Relaxed crystal structures

WFe2Be (Fm-3m), relaxed in PBEsol:
{"group": "Fm-3m", "cell": {"a": 5.597}, "sites": [["Fe", "8c", 0.25, 0.25, 0.25], ["W", "4b", 0.5, 0.5, 0.5], ["Be", "4a", 0, 0, 0]]}
